Relaxed surfaces of Ca2MgZn2 (Immm)

Miller indices refer to the conventional cell with roughly a = 4.5 Å, b = 6.1 Å, c = 9.1 Å. A slab's termination, or an adsorbate's site, needn't be the most stable one. Unless it was free, the lattice is the bulk crystal's, which may come from another functional.

A (001) slab (4 Ca, 2 Mg and 4 Zn atoms), relaxed in RPBE:
10
Lattice="4.6678 0 0 0 6.1423 0 0 0 23.4805" pbc="T T F"
Ca 0 0 7.721
Zn 2.334 1.379 9.388
Mg 0 3.071 9.445
Zn 2.334 4.764 9.388
Ca 0 0 11.299
Ca 2.334 3.071 12.181
Mg 2.334 0 14.036
Zn 0 1.693 14.092
Zn 0 4.45 14.092
Ca 2.334 3.071 15.759

A (001) slab with H added as an adsorbate (8 Ca, 1 H, 4 Mg and 8 Zn atoms), relaxed in RPBE with the first 12 atoms held:
21
Lattice="4.6678 6.1423 0 -4.6678 6.1423 0 0 0 23.4805" pbc="T T F"
Ca 0 0 6.471
Ca 0 6.142 6.471
Zn -2.334 4.764 8.138
Zn 2.334 4.764 8.138
Zn -2.334 7.521 8.138
Zn 2.334 7.521 8.138
Mg 0 3.071 8.195
Mg 0 9.213 8.195
Ca 0 0 10.049
Ca 0 6.142 10.049
Ca -2.334 3.071 10.931
Ca 2.334 3.071 10.931
Zn -0.001 4.305 12.564
Zn -0.001 1.433 12.762
Mg -2.158 6.171 12.816
Mg 2.156 6.171 12.812
Zn 0 8.14 12.98
Zn -0.001 10.815 13.023
Ca -1.903 3.077 14.68
Ca 1.898 3.08 14.682
H -0.003 3.105 15.874

A (001) slab with H added as an adsorbate (8 Ca, 1 H, 4 Mg and 8 Zn atoms), relaxed in RPBE with the first 12 atoms held:
21
Lattice="4.6678 6.1423 0 -4.6678 6.1423 0 0 0 23.4805" pbc="T T F"
Ca 0 0 6.471
Ca 0 6.142 6.471
Zn -2.334 4.764 8.138
Zn 2.334 4.764 8.138
Zn -2.334 7.521 8.138
Zn 2.334 7.521 8.138
Mg 0 3.071 8.195
Mg 0 9.213 8.195
Ca 0 0 10.049
Ca 0 6.142 10.049
Ca -2.334 3.071 10.931
Ca 2.334 3.071 10.931
Zn 0 4.332 12.844
Mg -2.185 6.19 12.767
Mg 2.185 6.19 12.767
Zn 0 8.102 12.848
Zn 0 1.371 12.875
Zn 0 10.811 12.983
Ca -2.186 3.104 14.502
Ca 2.186 3.104 14.502
H 0 4.012 14.672

A (001) slab with H added as an adsorbate (8 Ca, 1 H, 4 Mg and 8 Zn atoms), relaxed in RPBE with the first 12 atoms held:
21
Lattice="4.6678 6.1423 0 -4.6678 6.1423 0 0 0 23.4805" pbc="T T F"
Ca 0 0 6.471
Ca 0 6.142 6.471
Zn -2.334 4.764 8.138
Zn 2.334 4.764 8.138
Zn -2.334 7.521 8.138
Zn 2.334 7.521 8.138
Mg 0 3.071 8.195
Mg 0 9.213 8.195
Ca 0 0 10.049
Ca 0 6.142 10.049
Ca -2.334 3.071 10.931
Ca 2.334 3.071 10.931
Mg -2.334 6.142 12.731
Zn -0.075 1.759 12.761
Zn 0.075 4.384 12.761
Mg 2.334 6.142 12.827
Zn 0.075 7.901 12.761
Zn -0.075 10.526 12.761
Ca -2.334 3.54 14.56
Ca -2.334 8.744 14.56
H -2.334 6.142 14.715

A (001) slab (8 Ca, 4 Mg and 8 Zn atoms), relaxed in RPBE with the first 12 atoms held:
20
Lattice="4.6678 6.1423 0 -4.6678 6.1423 0 0 0 23.4805" pbc="T T F"
Ca 0 0 6.471
Ca 0 6.142 6.471
Zn -2.334 4.764 8.138
Zn 2.334 4.764 8.138
Zn -2.334 7.521 8.138
Zn 2.334 7.521 8.138
Mg 0 3.071 8.195
Mg 0 9.213 8.195
Ca 0 0 10.049
Ca 0 6.142 10.049
Ca -2.334 3.071 10.931
Ca 2.334 3.071 10.931
Zn 0 4.226 12.784
Mg -2.16 6.148 12.798
Mg 2.161 6.148 12.798
Zn 0 8.072 12.793
Zn 0 1.48 12.948
Zn 0 10.822 12.959
Ca -2.322 3.073 14.504
Ca 2.324 3.075 14.504
